Relaxed structures: Fd-3m Si(110) on R-3m Ba3P2O8(0001)

5 cells of Si(110) on 4 of Ba3P2O8(0001), with [001] along [1-210]; the film is strained by +2.6% and +0.6% in the plane and −0.9% along its normal. The learned potential PET-MAD placed the film on the substrate, for up to three pairs of terminations. DFT then relaxed up to 6 Å on each side of the interface, with the rest of the substrate held and the rest of the film rigid, and the same atoms of each slab alone.

The interface (Ba36H10O96P24Si120), relaxed in r2SCAN+rVV10:
286
Lattice="5.575 0 0 0 19.3125 0 0 0 57.6" pbc="T T F"
Ba 0.001 -0.001 6.594
Ba 2.788 4.827 6.594
Ba 0.001 9.655 6.594
Ba 2.788 14.483 6.594
O 2.78 0.162 7.021
O 1.535 2.342 7.027
O 4.044 2.331 7.029
O 5.567 4.99 7.021
O 1.256 7.159 7.029
O 4.322 7.17 7.027
O 2.78 9.818 7.021
O 1.535 11.998 7.027
O 4.044 11.987 7.029
O 5.567 14.646 7.021
O 1.256 16.815 7.029
O 4.322 16.826 7.027
P 2.786 1.609 7.564
P 5.573 6.437 7.564
P 2.786 11.265 7.564
P 5.573 16.093 7.564
O 0.001 -0.002 9.119
O 2.785 1.602 9.107
Ba 0.001 3.222 9.064
O 2.788 4.827 9.119
O 5.572 6.43 9.107
Ba 2.788 8.05 9.064
O 0.001 9.655 9.119
O 2.785 11.258 9.107
Ba 0.001 12.879 9.064
O 2.788 14.483 9.119
O 5.572 16.086 9.107
Ba 2.788 17.707 9.064
P 0 0 10.659
P 2.788 4.828 10.659
P 0 9.656 10.659
P 2.788 14.484 10.659
O 0 1.455 11.18
O 1.528 4.101 11.18
O 4.047 4.101 11.18
O 2.787 6.283 11.18
O 1.26 8.929 11.18
O 4.315 8.929 11.18
O 0 11.111 11.18
O 1.528 13.757 11.18
O 4.047 13.757 11.18
O 2.787 15.939 11.18
O 1.26 18.585 11.18
O 4.315 18.585 11.18
Ba 2.787 1.609 11.72
Ba 0 6.438 11.72
Ba 2.787 11.266 11.72
Ba 0 16.094 11.72
Ba 0 3.219 13.446
Ba 2.787 8.047 13.446
Ba 0 12.875 13.446
Ba 2.787 17.703 13.446
O 1.26 0.727 13.986
O 4.315 0.727 13.986
O 2.787 3.373 13.986
O 1.528 5.556 13.986
O 4.047 5.556 13.986
O 0 8.201 13.986
O 1.26 10.384 13.986
O 4.315 10.384 13.986
O 2.787 13.03 13.986
O 1.528 15.212 13.986
O 4.047 15.212 13.986
O 0 17.858 13.986
P 0 0 14.517
P 2.787 4.828 14.517
P 0 9.656 14.517
P 2.787 14.484 14.517
O 0 0 16.051
Ba 2.787 1.609 16.067
O 0 3.219 16.083
O 2.787 4.828 16.051
Ba 0 6.438 16.067
O 2.787 8.047 16.083
O 0 9.656 16.051
Ba 2.787 11.266 16.067
O 0 12.875 16.083
O 2.787 14.484 16.051
Ba 0 16.094 16.067
O 2.787 17.703 16.083
P 0 3.219 17.617
P 2.787 8.047 17.617
P 0 12.875 17.617
P 2.787 17.703 17.617
O 1.26 2.491 18.148
O 4.315 2.491 18.148
O 0 4.673 18.148
O 1.528 7.319 18.148
O 4.047 7.319 18.148
O 2.787 9.502 18.148
O 1.26 12.148 18.148
O 4.315 12.148 18.148
O 0 14.33 18.148
O 1.528 16.976 18.148
O 4.047 16.976 18.148
O 2.787 19.158 18.148
Ba 0 0 18.688
Ba 2.787 4.828 18.688
Ba 0 9.656 18.688
Ba 2.787 14.484 18.688
Ba 2.787 1.609 20.413
Ba 0 6.438 20.413
Ba 2.787 11.266 20.413
Ba 0 16.094 20.413
O 5.574 1.76 20.95
O 2.781 6.591 20.948
O 1.519 8.781 20.947
O 4.046 8.779 20.947
O 2.779 16.244 20.95
O 1.514 18.433 20.949
O 4.041 18.433 20.949
O 1.262 3.948 20.954
O 4.311 3.947 20.955
O 0.009 11.417 20.962
O 1.272 13.603 20.965
O 4.322 13.602 20.962
P -0.001 3.218 21.473
P 2.782 8.05 21.464
P 0.009 12.874 21.487
P 2.778 17.703 21.466
O 0.001 3.212 23.013
O 5.547 6.42 23.047
O 2.78 8.055 23.004
O 0.011 12.871 23.029
O 5.526 16.077 23.044
O 2.774 17.704 23.006
Ba 5.553 0.008 23.077
O 2.801 1.607 23.058
Ba 2.785 4.83 23.077
Ba 5.56 9.667 23.077
O 2.832 11.297 23.064
Ba 2.814 14.473 23.078
P 2.772 1.61 24.601
P 5.566 6.437 24.592
P 2.806 11.278 24.607
P 5.562 16.086 24.587
O 1.508 0.889 25.118
O 2.77 3.062 25.134
O 1.251 5.715 25.118
O 4.313 5.718 25.147
O 5.571 7.893 25.11
O 1.537 10.552 25.11
O 1.258 15.365 25.095
O 5.572 17.539 25.113
O 4.019 0.883 25.159
O 4.049 10.544 25.158
O 2.801 12.722 25.166
O 4.322 15.359 25.158
Ba 2.781 8.054 25.526
Ba 2.776 17.694 25.528
Ba 5.551 3.222 25.551
Ba 0.024 12.881 25.59
Si 1.805 3.281 28.649
Si 1.771 11.013 28.638
Si 1.775 14.863 28.642
Si 1.815 7.151 28.825
Si 1.816 18.727 28.815
Si 2.902 12.936 29.319
Si 2.931 1.374 29.356
Si 2.928 5.188 29.358
Si 2.897 9.123 29.408
Si 2.895 16.756 29.412
Si 4.758 1.377 30.746
Si 0.568 3.282 30.694
Si 4.757 5.188 30.745
Si 0.462 7.153 30.735
Si 4.755 9.116 30.75
Si 0.544 11.026 30.682
Si 4.742 12.939 30.717
Si 0.541 14.854 30.68
Si 4.756 16.766 30.749
Si 0.467 18.727 30.731
Si 3.264 1.353 32.625
Si 1.892 3.282 32.636
Si 3.264 5.212 32.625
Si 1.881 7.147 32.621
Si 3.257 9.088 32.625
Si 1.883 11.021 32.623
Si 3.277 12.94 32.622
Si 1.882 14.859 32.621
Si 3.259 16.792 32.624
Si 1.881 18.731 32.62
Si 4.679 1.351 34.533
Si 0.487 3.283 34.533
Si 4.679 5.214 34.533
Si 0.487 7.146 34.533
Si 4.679 9.076 34.533
Si 0.487 11.008 34.533
Si 4.679 12.939 34.533
Si 0.487 14.871 34.533
Si 4.679 16.801 34.533
Si 0.487 18.733 34.533
Si 3.275 1.352 36.437
Si 1.891 3.283 36.437
Si 3.275 5.214 36.437
Si 1.891 7.145 36.437
Si 3.275 9.077 36.437
Si 1.891 11.008 36.437
Si 3.275 12.939 36.437
Si 1.891 14.87 36.437
Si 3.275 16.802 36.437
Si 1.891 18.733 36.437
Si 4.679 1.351 38.341
Si 0.487 3.283 38.34
Si 4.679 5.214 38.341
Si 0.487 7.146 38.34
Si 4.679 9.076 38.341
Si 0.487 11.008 38.34
Si 4.679 12.939 38.341
Si 0.487 14.871 38.34
Si 4.679 16.801 38.341
Si 0.487 18.733 38.34
Si 3.275 1.352 40.244
Si 1.891 3.283 40.244
Si 3.275 5.214 40.244
Si 1.891 7.145 40.244
Si 3.275 9.077 40.244
Si 1.891 11.008 40.244
Si 3.275 12.939 40.244
Si 1.891 14.87 40.244
Si 3.275 16.802 40.244
Si 1.891 18.733 40.244
Si 4.679 1.351 42.148
Si 0.487 3.283 42.148
Si 4.679 5.214 42.148
Si 0.487 7.146 42.148
Si 4.679 9.076 42.148
Si 0.487 11.008 42.148
Si 4.679 12.939 42.148
Si 0.487 14.871 42.148
Si 4.679 16.801 42.148
Si 0.487 18.733 42.148
Si 3.275 1.352 44.051
Si 1.891 3.283 44.052
Si 3.275 5.214 44.051
Si 1.891 7.145 44.052
Si 3.275 9.077 44.051
Si 1.891 11.008 44.052
Si 3.275 12.939 44.051
Si 1.891 14.87 44.052
Si 3.275 16.802 44.051
Si 1.891 18.733 44.052
Si 4.68 1.356 45.947
Si 0.484 3.287 45.947
Si 4.68 5.219 45.947
Si 0.484 7.15 45.947
Si 4.68 9.081 45.947
Si 0.484 11.012 45.947
Si 4.68 12.944 45.947
Si 0.484 14.875 45.947
Si 4.68 16.806 45.947
Si 0.484 18.737 45.947
Si 3.267 1.359 47.84
Si 1.897 3.29 47.84
Si 3.267 5.222 47.84
Si 1.897 7.153 47.84
Si 3.267 9.085 47.84
Si 1.897 11.015 47.84
Si 3.267 12.947 47.84
Si 1.897 14.878 47.84
Si 3.267 16.809 47.84
Si 1.897 18.74 47.84
Si 4.699 1.363 49.704
Si 0.464 3.296 49.704
Si 4.699 5.225 49.704
Si 0.464 7.158 49.704
Si 4.699 9.088 49.704
Si 0.464 11.021 49.704
Si 4.699 12.95 49.704
Si 0.464 14.883 49.704
Si 4.699 16.813 49.704
Si 0.464 18.746 49.704
H 3.88 1.363 50.956
H 1.285 3.297 50.953
H 3.88 5.226 50.956
H 1.285 7.159 50.953
H 3.88 9.088 50.956
H 1.285 11.022 50.953
H 3.88 12.951 50.956
H 1.285 14.884 50.953
H 3.88 16.814 50.956
H 1.285 18.747 50.953

The strained slab of Fd-3m Si(110) alone (H10Si120), relaxed in r2SCAN+rVV10:
130
Lattice="5.575 0 0 0 19.3125 0 0 0 35.84" pbc="T T F"
Si 1.774 3.281 6.816
Si 1.769 7.143 6.811
Si 1.774 11.005 6.817
Si 1.771 14.868 6.813
Si 1.772 18.731 6.814
Si 2.89 1.349 7.473
Si 2.89 5.215 7.472
Si 2.889 9.072 7.472
Si 2.889 12.938 7.473
Si 2.89 16.799 7.472
Si 4.728 1.349 8.844
Si 0.488 3.28 8.8
Si 4.728 5.211 8.844
Si 0.488 7.142 8.799
Si 4.727 9.073 8.844
Si 0.486 11.004 8.8
Si 4.727 12.936 8.844
Si 0.487 14.867 8.8
Si 4.728 16.798 8.844
Si 0.488 18.73 8.8
Si 3.232 1.348 10.723
Si 1.852 3.279 10.721
Si 3.232 5.21 10.722
Si 1.853 7.142 10.721
Si 3.231 9.074 10.723
Si 1.851 11.004 10.721
Si 3.231 12.935 10.723
Si 1.853 14.867 10.722
Si 3.232 16.798 10.723
Si 1.853 18.73 10.722
Si 4.647 1.348 12.63
Si 0.455 3.279 12.629
Si 4.647 5.21 12.63
Si 0.455 7.142 12.629
Si 4.647 9.073 12.63
Si 0.455 11.004 12.629
Si 4.647 12.935 12.63
Si 0.455 14.867 12.629
Si 4.647 16.798 12.63
Si 0.455 18.729 12.629
Si 3.243 1.348 14.533
Si 1.859 3.279 14.533
Si 3.243 5.211 14.533
Si 1.859 7.141 14.533
Si 3.243 9.073 14.533
Si 1.859 11.004 14.533
Si 3.243 12.936 14.533
Si 1.859 14.867 14.533
Si 3.243 16.798 14.533
Si 1.859 18.729 14.533
Si 4.647 1.348 16.437
Si 0.455 3.279 16.437
Si 4.647 5.21 16.437
Si 0.455 7.142 16.437
Si 4.647 9.073 16.437
Si 0.455 11.004 16.437
Si 4.647 12.935 16.437
Si 0.455 14.867 16.437
Si 4.647 16.798 16.437
Si 0.455 18.729 16.437
Si 3.243 1.348 18.34
Si 1.859 3.279 18.341
Si 3.243 5.211 18.34
Si 1.859 7.141 18.341
Si 3.243 9.073 18.34
Si 1.859 11.004 18.341
Si 3.243 12.936 18.34
Si 1.859 14.867 18.341
Si 3.243 16.798 18.34
Si 1.859 18.729 18.341
Si 4.647 1.348 20.244
Si 0.455 3.279 20.244
Si 4.647 5.21 20.244
Si 0.455 7.142 20.244
Si 4.647 9.073 20.244
Si 0.455 11.004 20.244
Si 4.647 12.935 20.244
Si 0.455 14.867 20.244
Si 4.647 16.798 20.244
Si 0.455 18.729 20.244
Si 3.243 1.348 22.148
Si 1.859 3.279 22.148
Si 3.243 5.211 22.148
Si 1.859 7.141 22.148
Si 3.243 9.073 22.148
Si 1.859 11.004 22.148
Si 3.243 12.936 22.148
Si 1.859 14.867 22.148
Si 3.243 16.798 22.148
Si 1.859 18.729 22.148
Si 4.648 1.353 24.044
Si 0.452 3.284 24.043
Si 4.648 5.215 24.044
Si 0.452 7.146 24.043
Si 4.648 9.078 24.044
Si 0.452 11.009 24.043
Si 4.648 12.94 24.044
Si 0.452 14.871 24.043
Si 4.648 16.802 24.044
Si 0.452 18.734 24.043
Si 3.235 1.356 25.936
Si 1.865 3.287 25.936
Si 3.235 5.218 25.936
Si 1.865 7.149 25.936
Si 3.235 9.081 25.936
Si 1.865 11.011 25.936
Si 3.235 12.943 25.936
Si 1.865 14.874 25.936
Si 3.235 16.806 25.936
Si 1.865 18.736 25.936
Si 4.667 1.359 27.801
Si 0.432 3.292 27.8
Si 4.667 5.221 27.801
Si 0.432 7.155 27.8
Si 4.667 9.084 27.801
Si 0.432 11.017 27.8
Si 4.667 12.947 27.801
Si 0.432 14.88 27.8
Si 4.667 16.809 27.801
Si 0.432 18.742 27.8
H 1.253 3.293 29.05
H 1.253 7.156 29.05
H 1.253 11.018 29.05
H 1.253 14.881 29.05
H 1.253 18.743 29.05
H 3.848 1.36 29.052
H 3.848 5.222 29.052
H 3.848 9.085 29.052
H 3.848 12.947 29.052
H 3.848 16.81 29.052
